Relaxed surfaces of AlW2B2 (P4/mbm)

Miller indices refer to the conventional cell with roughly a = 5.8 Å, c = 3.1 Å. A slab's termination, or an adsorbate's site, needn't be the most stable one. Unless it was free, the lattice is the bulk crystal's, which may come from another functional.

A (210) slab (12 Al, 24 B and 24 W atoms), relaxed in RPBE:
60
Lattice="6.3784 0 0 0 13.2201 0 0 0 22.6721" pbc="T T F"
Al 0 11.934 7.377
B 0 9.53 7.941
B 0 6.241 7.991
B 3.189 6.249 7.999
B 3.189 9.448 7.967
W 1.584 7.876 8.287
W 4.794 7.876 8.287
Al 0 2.64 8.51
Al 3.189 2.628 8.476
W 1.586 0.395 8.75
W 4.793 0.395 8.75
W 1.595 4.905 8.767
W 4.783 4.905 8.767
W 1.65 10.642 9.07
W 4.728 10.642 9.07
B 0 9.006 9.64
B 3.189 8.947 9.671
B 0 12.277 9.739
B 3.189 12.296 9.679
Al 0 6.607 10.128
Al 3.189 6.604 10.133
B 0 0.934 10.251
B 3.189 0.906 10.285
B 3.189 4.248 10.421
B 0 4.258 10.422
W 1.594 2.593 10.853
W 4.785 2.593 10.853
W 1.591 8.409 11.256
W 4.787 8.409 11.256
Al 0 10.576 11.319
Al 3.189 10.577 11.353
W 1.598 12.744 11.416
W 4.78 12.744 11.416
W 1.596 5.34 11.819
W 4.783 5.34 11.819
B 3.189 3.674 12.25
B 0 3.684 12.251
B 0 7.026 12.387
B 3.189 6.998 12.421
Al 0 1.328 12.539
Al 3.189 1.325 12.544
B 3.189 8.875 12.933
B 0 8.856 12.993
B 3.189 12.146 13.032
B 0 12.206 13.001
W 1.539 10.51 13.602
W 4.84 10.51 13.602
W 1.594 3.027 13.905
W 4.784 3.027 13.905
W 1.604 7.537 13.922
W 4.775 7.537 13.922
Al 0 5.304 14.196
Al 3.189 5.292 14.162
W 1.605 0.056 14.385
W 4.773 0.056 14.385
B 0 1.683 14.673
B 3.189 1.692 14.681
B 3.189 11.622 14.731
B 0 11.704 14.705
Al 3.189 9.218 15.295

A (210) slab with N added as an adsorbate (12 Al, 24 B, 1 N and 24 W atoms), relaxed in RPBE with the first 35 atoms held:
61
Lattice="6.3784 0 0 0 13.2201 0 0 0 22.6721" pbc="T T F"
Al 0 11.934 6.127
B 0 6.241 6.741
B 3.189 6.249 6.749
B 3.189 9.448 6.717
B 0 9.53 6.691
W 1.584 7.876 7.037
W 4.794 7.876 7.037
Al 3.189 2.628 7.226
Al 0 2.64 7.26
W 1.586 0.395 7.5
W 4.793 0.395 7.5
W 1.595 4.905 7.517
W 4.783 4.905 7.517
W 1.65 10.642 7.82
W 4.728 10.642 7.82
B 3.189 8.947 8.421
B 0 9.006 8.39
B 3.189 12.296 8.429
B 0 12.277 8.489
Al 0 6.607 8.878
Al 3.189 6.604 8.883
B 0 0.934 9.001
B 3.189 0.906 9.035
B 3.189 4.248 9.171
B 0 4.258 9.172
W 1.594 2.593 9.603
W 4.785 2.593 9.603
W 1.591 8.409 10.006
W 4.787 8.409 10.006
Al 0 10.576 10.069
Al 3.189 10.577 10.103
W 1.598 12.744 10.166
W 4.78 12.744 10.166
W 1.596 5.34 10.569
W 4.783 5.34 10.569
B 0 3.666 10.984
B 3.189 3.66 10.987
B 0 7.045 11.061
B 3.189 7.032 11.181
Al 0 1.313 11.283
Al 3.189 1.303 11.291
B 3.189 8.825 11.68
B 0 8.87 11.677
B 0 12.179 11.742
B 3.189 12.127 11.777
W 1.552 10.483 12.326
W 4.827 10.483 12.326
W 1.612 2.995 12.64
W 4.766 2.995 12.64
W 1.473 7.531 12.749
W 4.906 7.53 12.749
Al 3.189 5.288 12.862
Al 0 5.117 12.963
W 1.599 0.018 13.138
W 4.779 0.018 13.138
B 0 1.654 13.413
B 3.189 1.653 13.434
B 0 11.679 13.443
B 3.189 11.589 13.477
N 0 6.801 13.893
Al 3.189 9.187 14.034

A (210) slab with N added as an adsorbate (12 Al, 24 B, 1 N and 24 W atoms), relaxed in RPBE with the first 35 atoms held:
61
Lattice="6.3784 0 0 0 13.2201 0 0 0 22.6721" pbc="T T F"
Al 0 11.934 6.127
B 0 6.241 6.741
B 3.189 6.249 6.749
B 3.189 9.448 6.717
B 0 9.53 6.691
W 1.584 7.876 7.037
W 4.794 7.876 7.037
Al 3.189 2.628 7.226
Al 0 2.64 7.26
W 1.586 0.395 7.5
W 4.793 0.395 7.5
W 1.595 4.905 7.517
W 4.783 4.905 7.517
W 1.65 10.642 7.82
W 4.728 10.642 7.82
B 3.189 8.947 8.421
B 0 9.006 8.39
B 3.189 12.296 8.429
B 0 12.277 8.489
Al 0 6.607 8.878
Al 3.189 6.604 8.883
B 0 0.934 9.001
B 3.189 0.906 9.035
B 3.189 4.248 9.171
B 0 4.258 9.172
W 1.594 2.593 9.603
W 4.785 2.593 9.603
W 1.591 8.409 10.006
W 4.787 8.409 10.006
Al 0 10.576 10.069
Al 3.189 10.577 10.103
W 1.598 12.744 10.166
W 4.78 12.744 10.166
W 1.596 5.34 10.569
W 4.783 5.34 10.569
B 0.024 3.659 10.969
B 3.165 3.655 10.97
B 0.036 7.044 11.108
B 3.155 7.034 11.147
Al 3.199 1.321 11.3
Al 6.369 1.325 11.292
B 3.215 8.88 11.694
B 6.362 8.865 11.739
B 0.01 12.214 11.754
B 3.198 12.157 11.785
W 1.554 10.521 12.348
W 4.847 10.527 12.354
W 1.591 3.014 12.622
W 4.782 3.111 12.636
W 4.784 7.463 12.64
W 1.581 7.575 12.693
N 4.782 5.269 12.917
Al 2.904 5.305 13.033
W 1.614 0.063 13.144
Al 0.281 5.313 13.092
W 4.783 0.073 13.151
B 3.221 1.724 13.434
B 6.35 1.714 13.42
B 3.198 11.636 13.484
B 0.011 11.718 13.459
Al 3.23 9.196 14.025
